Relaxed structures: Fm-3m K2SiF6(111) on P-3m1 La2O2S(0001)

4 cells of K2SiF6(111) on 7 of La2O2S(0001), with [1-10] along [5-4-10]; the film is strained by −4.3% and −4.3% in the plane and +3.5% along its normal. The learned potential PET-MAD placed the film on the substrate, for up to three pairs of terminations. DFT then relaxed up to 6 Å on each side of the interface, with the rest of the substrate held and the rest of the film rigid, and the same atoms of each slab alone.

The interface (96 F, 32 K, 42 La, 42 O, 21 S and 16 Si atoms), relaxed in r2SCAN+rVV10:
249
Lattice="-2.0212 10.5025 0 -8.0848 -7.0017 0 0 0 51.2" pbc="T T F"
O -8.09 -4.671 6.544
O -6.069 -1.17 6.544
O -2.026 -1.17 6.544
O -8.09 2.33 6.544
O -4.048 2.33 6.544
O -6.069 5.831 6.544
O -2.026 5.831 6.544
La -8.091 -2.337 7.112
La -4.048 -2.337 7.112
La -6.07 1.164 7.112
La -2.027 1.164 7.112
La -8.091 4.665 7.112
La -4.048 4.665 7.112
La -2.027 8.166 7.112
S -6.069 -3.5 9.08
S -8.09 0 9.08
S -4.047 0 9.08
S -0.005 0.001 9.08
S -6.069 3.501 9.08
S -2.026 3.501 9.08
S -4.047 7.002 9.08
La -8.092 -4.671 11.037
La -6.071 -1.17 11.037
La -2.028 -1.17 11.037
La -8.092 2.331 11.037
La -4.049 2.331 11.037
La -6.071 5.832 11.037
La -2.028 5.832 11.037
O -8.085 -2.334 11.669
O -4.042 -2.334 11.669
O -6.064 1.167 11.669
O -2.021 1.167 11.669
O -8.085 4.668 11.669
O -4.042 4.668 11.669
O -2.021 8.169 11.669
O -8.085 -4.668 13.449
O -6.064 -1.167 13.449
O -2.021 -1.167 13.449
O -8.085 2.334 13.449
O -4.042 2.334 13.449
O -6.064 5.835 13.449
O -2.021 5.835 13.449
La -8.085 -2.334 14.084
La -4.042 -2.334 14.084
La -6.064 1.167 14.084
La -2.021 1.167 14.084
La -8.085 4.668 14.084
La -4.042 4.668 14.084
La -2.021 8.169 14.084
S -6.064 -3.501 16.025
S -8.085 0 16.025
S -4.042 0 16.025
S 0 0 16.025
S -6.064 3.501 16.025
S -2.021 3.501 16.025
S -4.042 7.002 16.025
La -8.085 -4.668 17.966
La -6.064 -1.167 17.966
La -2.021 -1.167 17.966
La -8.085 2.334 17.966
La -4.042 2.334 17.966
La -6.064 5.835 17.966
La -2.021 5.835 17.966
O -8.085 -2.334 18.601
O -4.042 -2.334 18.601
O -6.064 1.167 18.601
O -2.021 1.167 18.601
O -8.085 4.668 18.601
O -4.042 4.668 18.601
O -2.021 8.169 18.601
O -8.085 -4.668 20.381
O -6.064 -1.167 20.381
O -2.021 -1.167 20.381
O -8.085 2.334 20.381
O -4.042 2.334 20.381
O -6.064 5.835 20.381
O -2.021 5.835 20.381
La -8.077 -2.342 21.023
La -4.053 -2.336 21.023
La -6.059 1.171 21.017
La -2.027 1.169 21.017
La -8.082 4.679 21.023
La -4.042 4.662 21.017
La -2.022 8.169 21.005
S -8.055 0.009 22.933
S -0.025 0.022 22.933
S -4.05 6.971 22.935
S -6.064 -3.5 22.963
S -4.06 0.019 22.978
S -6.038 3.508 22.977
S -2.029 3.477 22.979
La -2.043 -1.235 24.82
La -8.133 2.387 24.812
La -1.952 5.849 24.818
La -8.109 -4.681 24.95
La -6.064 -1.137 24.947
La -4.044 2.336 25.024
La -6.043 5.823 24.951
O -2.021 8.167 25.324
O -8.017 -2.351 25.442
O -4.09 -2.379 25.442
O -8.104 4.73 25.439
O -2.062 1.057 25.515
O -6.143 1.26 25.512
O -3.929 4.694 25.515
K -6.082 -3.475 27.993
F -8.251 -4.964 28.083
F -6.289 -0.854 28.089
K -1.988 0.096 28.094
K -7.057 1.692 28.09
K -3.142 5.285 28.092
F -5.731 5.889 28.083
F -9.226 0.127 28.237
F -9.654 2.501 28.233
F -3.411 7.946 28.233
F -8.719 -2.629 28.326
F -4.035 -1.618 28.33
F -4.514 0.744 28.265
F -2.437 2.773 28.261
F -5.236 3.556 28.267
F -7.522 4.322 28.332
Si -5.015 -0.576 29.191
Si -1.044 3.002 29.186
Si -6.129 4.651 29.19
Si -2.04 8.193 29.184
F -7.742 -3.817 30.145
F -6.002 0.452 30.114
F -1.438 1.633 30.11
F -4.745 4.995 30.112
F -6.978 5.764 30.147
F -5.55 -1.867 30.151
F -8.775 1.442 30.192
F -2.502 6.9 30.192
F -2.932 9.24 30.19
F -3.75 -0.291 30.29
F -6.513 3.416 30.293
F -1.924 3.954 30.286
K -8.111 -1.138 30.518
K -4.062 2.36 30.52
K -9.115 4.103 30.519
K -5.066 7.615 30.519
K -5.072 -0.558 32.7
K -1.03 2.943 32.7
K -6.083 4.694 32.7
K -2.041 8.194 32.7
F -6.662 -5.083 32.974
F -4.401 -3.173 32.976
F -7.185 -2.169 32.975
F -2.62 -1.582 32.974
F -7.673 0.168 32.974
F -0.358 0.328 32.976
F -3.143 1.332 32.975
F -5.411 2.078 32.976
F -8.196 3.082 32.975
F -3.631 3.669 32.974
F -1.369 5.579 32.976
F -4.154 6.583 32.975
Si -8.103 -1.141 33.961
Si -4.061 2.359 33.961
Si -9.114 4.11 33.961
Si -5.072 7.611 33.961
F -8.011 -5.364 34.946
F -8.533 -2.45 34.947
F -3.968 -1.863 34.946
F -6.753 -0.859 34.946
F -9.021 -0.113 34.946
F -4.491 1.05 34.947
F -2.711 2.642 34.946
F -9.544 2.801 34.947
F -4.979 3.388 34.946
F -7.764 4.393 34.946
F -5.502 6.302 34.947
F -3.721 7.893 34.946
K -6.082 -3.475 35.223
K -2.04 0.026 35.223
K -7.093 1.776 35.223
K -3.051 5.277 35.223
K -8.104 -1.141 37.423
K -4.062 2.36 37.423
K -9.115 4.11 37.423
K -5.072 7.611 37.423
F -7.433 -3.757 37.7
F -5.652 -2.166 37.698
F -3.39 -0.256 37.7
F -6.175 0.748 37.699
F -1.609 1.335 37.698
F -8.443 1.495 37.7
F -6.662 3.086 37.698
F -2.132 4.249 37.699
F -4.401 4.995 37.7
F -7.185 6 37.699
F -2.62 6.586 37.698
F -3.143 9.5 37.699
Si -6.082 -3.475 38.685
Si -2.04 0.025 38.685
Si -7.093 1.776 38.685
Si -3.05 5.277 38.685
F -6.512 -4.784 39.671
F -4.732 -3.193 39.669
F -7 -2.447 39.67
F -2.47 -1.283 39.671
F -0.69 0.308 39.669
F -7.523 0.467 39.671
F -2.958 1.054 39.67
F -5.743 2.059 39.669
F -8.011 2.804 39.67
F -3.48 3.968 39.671
F -1.7 5.559 39.669
F -3.968 6.305 39.67
K -5.072 -0.558 39.947
K -1.029 2.943 39.947
K -6.082 4.694 39.947
K -2.04 8.194 39.947
K -6.085 -3.477 42.151
K -2.043 0.024 42.151
K -7.096 1.774 42.151
K -3.053 5.275 42.151
F -8.219 -5.099 42.487
F -8.668 -2.76 42.488
F -4.176 -1.598 42.487
F -6.426 -0.82 42.49
F -9.229 0.153 42.487
F -4.626 0.741 42.488
F -9.679 2.491 42.488
F -2.384 2.681 42.49
F -5.187 3.653 42.487
F -7.437 4.431 42.49
F -5.637 5.992 42.488
F -3.394 7.932 42.49
Si -5.074 -0.558 43.481
Si -1.032 2.943 43.481
Si -6.085 4.693 43.481
Si -2.042 8.194 43.481
F -7.756 -3.795 44.445
F -5.527 -1.866 44.448
F -3.714 -0.294 44.445
F -5.979 0.487 44.448
F -8.767 1.456 44.445
F -1.484 1.635 44.448
F -6.537 3.385 44.448
F -1.937 3.987 44.448
F -4.724 4.957 44.445
F -6.99 5.738 44.448
F -2.495 6.886 44.448
F -2.947 9.239 44.448
K -8.107 -1.142 44.7
K -4.064 2.359 44.7
K -9.117 4.109 44.7
K -5.075 7.61 44.7

The strained slab of Fm-3m K2SiF6(111) alone (96 F, 32 K and 16 Si atoms), relaxed in r2SCAN+rVV10:
144
Lattice="-2.0212 10.5025 0 -8.0848 -7.0017 0 0 0 30.24" pbc="T T F"
K -6.089 -3.47 6.773
K -2.047 0.031 6.773
K -7.1 1.781 6.773
K -3.057 5.282 6.773
F -8.213 -5.101 7.014
F -8.668 -2.744 7.012
F -4.171 -1.601 7.014
F -6.44 -0.815 7.014
F -9.224 0.15 7.014
F -4.625 0.757 7.012
F -9.678 2.507 7.012
F -2.397 2.685 7.014
F -5.181 3.651 7.014
F -7.45 4.436 7.014
F -5.636 6.008 7.012
F -3.408 7.937 7.014
Si -5.078 -0.552 7.975
Si -1.036 2.949 7.975
Si -6.089 4.699 7.975
Si -2.047 8.2 7.975
F -7.769 -3.791 8.97
F -5.528 -1.852 8.972
F -3.727 -0.29 8.97
F -5.979 0.489 8.97
F -8.78 1.46 8.97
F -1.486 1.649 8.972
F -6.538 3.399 8.972
F -1.937 3.99 8.97
F -4.737 4.961 8.97
F -6.99 5.74 8.97
F -2.496 6.9 8.972
F -2.947 9.241 8.97
K -8.11 -1.135 9.298
K -4.067 2.365 9.298
K -9.12 4.116 9.298
K -5.078 7.617 9.298
K -5.077 -0.553 11.497
K -1.035 2.947 11.497
K -6.088 4.698 11.497
K -2.046 8.199 11.497
F -6.667 -5.079 11.771
F -4.406 -3.169 11.773
F -7.19 -2.165 11.773
F -2.625 -1.578 11.771
F -7.678 0.173 11.771
F -0.363 0.332 11.773
F -3.148 1.336 11.773
F -5.416 2.082 11.773
F -8.201 3.086 11.773
F -3.635 3.673 11.771
F -1.374 5.583 11.773
F -4.159 6.587 11.773
Si -8.108 -1.137 12.758
Si -4.066 2.364 12.758
Si -9.119 4.114 12.758
Si -5.077 7.615 12.758
F -8.016 -5.36 13.744
F -8.538 -2.446 13.745
F -3.973 -1.859 13.744
F -6.758 -0.854 13.743
F -9.026 -0.109 13.744
F -4.496 1.055 13.745
F -2.716 2.647 13.743
F -9.549 2.805 13.745
F -4.984 3.392 13.744
F -7.769 4.397 13.743
F -5.506 6.306 13.745
F -3.726 7.898 13.743
K -6.087 -3.471 14.021
K -2.045 0.03 14.021
K -7.098 1.781 14.021
K -3.055 5.282 14.021
K -8.109 -1.137 16.221
K -4.067 2.364 16.221
K -9.12 4.114 16.221
K -5.077 7.615 16.221
F -7.438 -3.752 16.497
F -5.657 -2.161 16.496
F -3.395 -0.252 16.497
F -6.18 0.753 16.497
F -1.614 1.339 16.496
F -8.448 1.499 16.497
F -6.667 3.09 16.496
F -2.137 4.253 16.497
F -4.406 5 16.497
F -7.19 6.004 16.497
F -2.625 6.591 16.496
F -3.148 9.505 16.497
Si -6.087 -3.471 17.482
Si -2.045 0.03 17.482
Si -7.098 1.78 17.482
Si -3.055 5.281 17.482
F -6.517 -4.78 18.469
F -4.737 -3.188 18.467
F -7.005 -2.442 18.468
F -2.475 -1.279 18.469
F -0.695 0.313 18.467
F -7.528 0.471 18.469
F -2.963 1.058 18.468
F -5.748 2.063 18.467
F -8.016 2.809 18.468
F -3.485 3.972 18.469
F -1.705 5.564 18.467
F -3.973 6.31 18.468
K -5.077 -0.553 18.744
K -1.034 2.948 18.744
K -6.087 4.698 18.744
K -2.045 8.199 18.744
K -6.09 -3.473 20.949
K -2.048 0.028 20.949
K -7.101 1.778 20.949
K -3.058 5.279 20.949
F -8.224 -5.094 21.285
F -8.674 -2.756 21.285
F -4.181 -1.593 21.285
F -6.431 -0.816 21.288
F -9.234 0.157 21.285
F -4.631 0.745 21.285
F -9.684 2.495 21.285
F -2.389 2.685 21.288
F -5.192 3.658 21.285
F -7.442 4.436 21.288
F -5.642 5.996 21.285
F -3.399 7.936 21.288
Si -5.079 -0.554 22.279
Si -1.037 2.947 22.279
Si -6.09 4.697 22.279
Si -2.047 8.198 22.279
F -7.761 -3.791 23.242
F -5.532 -1.861 23.245
F -3.719 -0.29 23.242
F -5.984 0.491 23.246
F -8.772 1.46 23.242
F -1.489 1.639 23.245
F -6.542 3.39 23.245
F -1.942 3.992 23.246
F -4.729 4.961 23.242
F -6.995 5.742 23.246
F -2.5 6.891 23.245
F -2.953 9.243 23.246
K -8.112 -1.137 23.498
K -4.069 2.363 23.498
K -9.122 4.114 23.498
K -5.08 7.615 23.498
